Relaxed crystal structures

TaNbO2Cl4 (P-1), relaxed in r2SCAN+rVV10:
{"group": "P-1", "cell": {"a": 6.756, "b": 7.661, "c": 6.673, "alpha": 90, "beta": 104.89, "gamma": 73.52}, "sites": [["Nb", "2i", -0.0003, 0.0001, 0.2192], ["Ta", "2i", -0.0004, 0.5001, 0.2176], ["O", "2i", 0.9968, 0.2505, 0.2294], ["O", "2i", 0.9965, 0.7511, 0.2293], ["Cl", "2i", 0.3125, 0.9217, 0.0828], ["Cl", "2i", 0.3123, 0.422, 0.0827], ["Cl", "2i", 0.2719, 0.9319, 0.5694], ["Cl", "2i", 0.2683, 0.433, 0.5684]]}

IrNbO2Cl4 (C2/m), relaxed in r2SCAN+rVV10:
{"group": "C2/m", "cell": {"a": 5.029, "b": 12.193, "c": 5.034, "beta": 98.52}, "sites": [["Ir", "2a", 0, 0, 0], ["Nb", "2d", 0, 0.5, 0.5], ["O", "4i", 0.2617, 0, 0.743], ["Cl", "8j", 0.2343, 0.146, 0.2396]]}

IrNbO2Cl4 (Cm), relaxed in r2SCAN+rVV10:
{"group": "Cm", "cell": {"a": 5.031, "b": 12.195, "c": 5.024, "beta": 98.19}, "sites": [["Ir", "2a", 0.98, 0, 0.98], ["Nb", "2a", 0.5293, 0, 0.5292], ["O", "2a", 0.2601, 0, 0.7401], ["O", "2a", 0.735, 0, 0.256], ["Cl", "4b", 0.2292, 0.137, 0.2345], ["Cl", "4b", 0.7629, 0.1532, 0.759]]}

Li3NbOCl5 (Cmmm), relaxed in r2SCAN+rVV10:
{"group": "Cmmm", "cell": {"a": 28.461, "b": 6.858, "c": 3.772}, "sites": [["Nb", "4i", 0, 0.217, 0], ["O", "4j", 0, 0.2369, 0.5], ["Cl", "4g", 0.0676, 0, 0], ["Cl", "4g", 0.5584, 0, 0], ["Cl", "8q", 0.1597, 0.2493, 0.5], ["Cl", "4g", 0.251, 0, 0], ["Li", "4g", 0.1667, 0, 0], ["Li", "4g", 0.6623, 0, 0], ["Li", "4f", 0.25, 0.25, 0.5]]}

ZnNbOCl4 (Cm), relaxed in r2SCAN+rVV10:
{"group": "Cm", "cell": {"a": 23.297, "b": 3.802, "c": 6.91, "beta": 98.49}, "sites": [["Nb", "2a", 0, 0, 0.217], ["Nb", "2a", 0.0007, 0, 0.7835], ["O", "2a", 0.0046, 0.5, 0.2292], ["O", "2a", 0.9964, 0.5, 0.7702], ["Cl", "2a", 0.084, 0, 0.0396], ["Cl", "2a", 0.9168, 0, 0.9605], ["Cl", "2a", 0.0717, 0, 0.5398], ["Cl", "2a", 0.9292, 0, 0.4604], ["Cl", "2a", 0.191, 0.5, 0.3474], ["Cl", "2a", 0.1919, 0.5, 0.8443], ["Zn", "2a", 0.2465, 0, 0.3741], ["Zn", "2a", 0.2474, 0, 0.8729], ["Cl", "2a", 0.3095, 0, 0.1559], ["Cl", "2a", 0.3102, 0, 0.6537]]}

Li3NbOCl5 (P2/m), relaxed in r2SCAN+rVV10:
{"group": "P2/m", "cell": {"a": 14.648, "b": 3.757, "c": 6.87, "beta": 103.47}, "sites": [["Nb", "2m", 0.9987, 0, 0.2164], ["O", "2n", 0.0107, 0.5, 0.2388], ["Cl", "2m", 0.1352, 0, 0.065], ["Cl", "2m", 0.1165, 0, 0.5648], ["Cl", "2n", 0.3189, 0.5, 0.4095], ["Cl", "2n", 0.32, 0.5, 0.9111], ["Cl", "2m", 0.5018, 0, 0.2513], ["Li", "2m", 0.3331, 0, 0.1672], ["Li", "2m", 0.325, 0, 0.6632], ["Li", "1h", 0.5, 0.5, 0.5], ["Li", "1e", 0.5, 0.5, 0]]}

Zn2NbOCl6 (C2/m), relaxed in r2SCAN+rVV10:
{"group": "C2/m", "cell": {"a": 33.568, "b": 3.78, "c": 7.018, "beta": 96.01}, "sites": [["Nb", "4i", 0.9996, 0, 0.216], ["O", "4i", 0.0045, 0.5, 0.2288], ["Cl", "4i", 0.0574, 0, 0.0251], ["Cl", "4i", 0.0486, 0, 0.5315], ["Cl", "4i", 0.1305, 0.5, 0.3161], ["Cl", "4i", 0.1308, 0.5, 0.8144], ["Zn", "4i", 0.173, 0.5, 0.0868], ["Zn", "4i", 0.1734, 0.5, 0.5864], ["Cl", "4i", 0.2117, 0, 0.106], ["Cl", "4i", 0.212, 0, 0.6058]]}

ZnNbOCl4 (Cm), relaxed in r2SCAN+D4:
{"group": "Cm", "cell": {"a": 23.695, "b": 3.805, "c": 6.923, "beta": 98.38}, "sites": [["Nb", "2a", 0, 0, 0.217], ["Nb", "2a", 0.0006, 0, 0.7837], ["O", "2a", 0.004, 0.5, 0.2284], ["O", "2a", 0.9969, 0.5, 0.7712], ["Cl", "2a", 0.0826, 0, 0.0393], ["Cl", "2a", 0.9181, 0, 0.9611], ["Cl", "2a", 0.0703, 0, 0.5389], ["Cl", "2a", 0.9304, 0, 0.4615], ["Cl", "2a", 0.1922, 0.5, 0.3476], ["Cl", "2a", 0.1927, 0.5, 0.8451], ["Zn", "2a", 0.2468, 0, 0.3741], ["Zn", "2a", 0.2473, 0, 0.8732], ["Cl", "2a", 0.3085, 0, 0.1551], ["Cl", "2a", 0.309, 0, 0.6537]]}

Cu2NbOCl4 (C2/m), relaxed in r2SCAN+D4:
{"group": "C2/m", "cell": {"a": 23.906, "b": 3.829, "c": 6.877, "beta": 98.21}, "sites": [["Nb", "4i", 1, 0, 0.2172], ["O", "4i", 0.0002, 0.5, 0.2265], ["Cl", "4i", 0.0816, 0, 0.0403], ["Cl", "4i", 0.0696, 0, 0.5349], ["Cl", "4i", 0.1852, 0.5, 0.3446], ["Cl", "4i", 0.1861, 0.5, 0.8415], ["Cu", "4i", 0.2408, 0, 0.3714], ["Cu", "4i", 0.2422, 0, 0.8702]]}

Li2NbOCl4 (C2/m), relaxed in r2SCAN+rVV10:
{"group": "C2/m", "cell": {"a": 23.732, "b": 3.773, "c": 6.818, "beta": 98.23}, "sites": [["Nb", "4i", 0.9993, 0, 0.2173], ["O", "4i", 0.005, 0.5, 0.2355], ["Cl", "4i", 0.0822, 0, 0.0396], ["Cl", "4i", 0.0711, 0, 0.5404], ["Cl", "4i", 0.194, 0.5, 0.3469], ["Cl", "4i", 0.1931, 0.5, 0.8468], ["Li", "4i", 0.2048, 0, 0.1038], ["Li", "4i", 0.2014, 0, 0.5998]]}
